Relaxed surfaces of Mg2PtSi (P63/mmc)

Miller indices refer to the conventional cell with roughly a = 4.2 Å, c = 8.5 Å. A slab's termination, or an adsorbate's site, needn't be the most stable one. Unless it was free, the lattice is the bulk crystal's, which may come from another functional.

A (0001) slab with H added as an adsorbate (HMg12Pt6Si6), relaxed in RPBE with the first 12 atoms held:
25
Lattice="0 7.5058 0 -6.5002 3.7529 0 0 0 21.5215" pbc="T T F"
Mg -4.333 2.502 5.972
Mg 0 2.502 5.972
Mg -2.167 6.255 5.972
Si 0 0 7.287
Si -2.167 3.753 7.287
Si -4.333 7.506 7.287
Pt -2.167 1.251 7.379
Pt -4.333 5.004 7.379
Pt 0 5.004 7.379
Mg -4.333 2.502 8.788
Mg 0 2.502 8.788
Mg -2.167 6.255 8.788
Mg -2.167 1.251 10.229
Mg 0 5.004 10.229
Mg -4.333 5.004 10.341
Pt -0.016 2.511 11.621
Pt -2.15 6.264 11.621
Pt -4.333 9.989 11.621
Si -6.485 3.762 11.735
Si -2.182 3.762 11.735
Si -4.333 7.488 11.735
Mg -2.167 1.251 13.042
Mg 0 5.004 13.042
Mg -4.333 5.004 13.385
H -4.333 5.004 15.132

A (0001) slab with H added as an adsorbate (HMg12Pt6Si6), relaxed in RPBE with the first 12 atoms held:
25
Lattice="0 7.5058 0 -6.5002 3.7529 0 0 0 21.5215" pbc="T T F"
Mg -4.333 2.502 5.972
Mg 0 2.502 5.972
Mg -2.167 6.255 5.972
Si 0 0 7.287
Si -2.167 3.753 7.287
Si -4.333 7.506 7.287
Pt -2.167 1.251 7.379
Pt -4.333 5.004 7.379
Pt 0 5.004 7.379
Mg -4.333 2.502 8.788
Mg 0 2.502 8.788
Mg -2.167 6.255 8.788
Mg -2.102 1.214 10.283
Mg -4.398 4.967 10.283
Mg 0 5.078 10.283
Pt -4.313 2.49 11.633
Pt 0 2.525 11.633
Pt -2.187 6.243 11.633
Si -2.167 3.753 11.708
Si -4.333 7.506 11.708
Si 0 0 12.16
Mg -2.255 1.302 13.117
Mg 0 4.902 13.117
Mg -4.246 5.055 13.117
H 0 0 13.757

A (0001) slab with CO added as an adsorbate (CMg12OPt6Si6), relaxed in RPBE with the first 12 atoms held:
26
Lattice="0 7.5058 0 -6.5002 3.7529 0 0 0 21.5215" pbc="T T F"
Mg -4.333 2.502 5.972
Mg 0 2.502 5.972
Mg -2.167 6.255 5.972
Si 0 0 7.287
Si -2.167 3.753 7.287
Si -4.333 7.506 7.287
Pt -2.167 1.251 7.379
Pt -4.333 5.004 7.379
Pt 0 5.004 7.379
Mg -4.333 2.502 8.788
Mg 0 2.502 8.788
Mg -2.167 6.255 8.788
Mg -4.381 4.97 10.323
Mg -6.495 8.816 10.254
Mg -2.116 8.717 10.355
Pt -6.494 6.335 11.527
Pt -2.179 6.228 11.636
Pt -4.324 9.983 11.643
Si -2.171 3.732 11.725
Si -4.328 7.49 11.745
Si -0.005 0.022 12.036
Mg -0.013 4.952 13.075
Mg -4.231 4.978 13.242
Mg -2.243 8.754 13.326
C -0.171 0.759 13.922
O -5.678 4.738 14.685

A (0001) slab with CO added as an adsorbate (CMg12OPt6Si6), relaxed in RPBE with the first 12 atoms held:
26
Lattice="0 7.5058 0 -6.5002 3.7529 0 0 0 21.5215" pbc="T T F"
Mg -4.333 2.502 5.972
Mg 0 2.502 5.972
Mg -2.167 6.255 5.972
Si 0 0 7.287
Si -2.167 3.753 7.287
Si -4.333 7.506 7.287
Pt -2.167 1.251 7.379
Pt -4.333 5.004 7.379
Pt 0 5.004 7.379
Mg -4.333 2.502 8.788
Mg 0 2.502 8.788
Mg -2.167 6.255 8.788
Mg -4.334 5.004 10.241
Mg 0 5.004 10.241
Mg -2.167 1.251 10.263
Pt -4.334 2.502 11.635
Pt 0.001 2.502 11.634
Pt -2.167 6.254 11.634
Si -0.002 0.001 11.752
Si -2.167 3.75 11.751
Si -4.331 7.507 11.751
Mg -2.166 1.251 13.141
Mg -4.333 5.004 13.077
Mg 0 5.004 13.077
C -2.146 1.239 15.359
O -2.131 1.231 16.516
